Relaxed surfaces of Mg5PdRh2 (Immm)

Miller indices refer to the conventional cell with roughly a = 3.2 Å, b = 4.5 Å, c = 17.9 Å. A slab's termination, or an adsorbate's site, needn't be the most stable one. Unless it was free, the lattice is the bulk crystal's, which may come from another functional.

A (001) slab (5 Mg, 1 Pd and 2 Rh atoms), relaxed in r2SCAN:
8
Lattice="3.2366 0 0 0 4.4721 0 0 0 23.0016" pbc="T T F"
Mg 0 0 7.35
Rh 1.618 0 9.332
Mg 0 2.236 9.343
Mg 0 0 11.501
Pd 1.618 2.236 11.501
Rh 1.618 0 13.67
Mg 0 2.236 13.658
Mg 0 0 15.652

A (001) slab with CO added as an adsorbate (1 C, 10 Mg, 1 O, 2 Pd and 4 Rh atoms), relaxed in r2SCAN with the first 10 atoms held:
18
Lattice="3.2366 4.4721 0 -3.2366 4.4721 0 0 0 23.0016" pbc="T T F"
Mg 0 0 6.1
Mg 0 4.472 6.1
Mg 0 2.236 8.093
Rh -1.618 4.472 8.082
Rh 1.618 4.472 8.082
Mg 0 6.708 8.093
Mg 0 0 10.251
Pd -1.618 2.236 10.251
Pd 1.618 2.236 10.251
Mg 0 4.472 10.251
Mg 0.059 6.717 12.259
Rh 1.608 4.469 12.385
Mg -0.116 2.301 12.593
Rh -1.633 4.63 12.664
C -1.649 6.029 13.989
Mg 0.219 4.679 14.515
Mg -0.188 8.456 14.494
O -0.776 6.408 14.91

A (001) slab with CO added as an adsorbate (1 C, 10 Mg, 1 O, 2 Pd and 4 Rh atoms), relaxed in r2SCAN with the first 10 atoms held:
18
Lattice="3.2366 4.4721 0 -3.2366 4.4721 0 0 0 23.0016" pbc="T T F"
Mg 0 0 6.1
Mg 0 4.472 6.1
Mg 0 2.236 8.093
Rh -1.618 4.472 8.082
Rh 1.618 4.472 8.082
Mg 0 6.708 8.093
Mg 0 0 10.251
Pd -1.618 2.236 10.251
Pd 1.618 2.236 10.251
Mg 0 4.472 10.251
Mg -0.022 2.209 12.438
Rh 1.618 4.429 12.446
Mg 0.022 6.681 12.438
Rh -1.618 4.462 12.502
C -1.618 5.69 13.955
Mg 0.139 4.316 14.578
Mg 3.097 4.316 14.578
O -1.618 5.341 15.223

A (001) slab with CO added as an adsorbate (1 C, 10 Mg, 1 O, 2 Pd and 4 Rh atoms), relaxed in r2SCAN with the first 10 atoms held:
18
Lattice="3.2366 4.4721 0 -3.2366 4.4721 0 0 0 23.0016" pbc="T T F"
Mg 0 0 6.1
Mg 0 4.472 6.1
Mg 0 2.236 8.093
Rh -1.618 4.472 8.082
Rh 1.618 4.472 8.082
Mg 0 6.708 8.093
Mg 0 0 10.251
Pd -1.618 2.236 10.251
Pd 1.618 2.236 10.251
Mg 0 4.472 10.251
Mg 0 2.242 12.422
Rh -1.643 4.473 12.421
Rh 1.643 4.473 12.421
Mg 0 6.704 12.424
Mg 0 4.473 14.393
Mg 0 0.003 14.463
C 0 0.042 16.709
O 0 0.075 17.848

A (001) slab (10 Mg, 2 Pd and 4 Rh atoms), relaxed in r2SCAN with the first 10 atoms held:
16
Lattice="3.2366 4.4721 0 -3.2366 4.4721 0 0 0 23.0016" pbc="T T F"
Mg 0 0 6.1
Mg 0 4.472 6.1
Mg 0 2.236 8.093
Rh -1.618 4.472 8.082
Rh 1.618 4.472 8.082
Mg 0 6.708 8.093
Mg 0 0 10.251
Pd -1.618 2.236 10.251
Pd 1.618 2.236 10.251
Mg 0 4.472 10.251
Mg 0 2.236 12.405
Rh -1.621 4.472 12.423
Rh 1.617 4.47 12.42
Mg 0.002 6.706 12.404
Mg -0.002 4.469 14.404
Mg 3.232 4.468 14.405
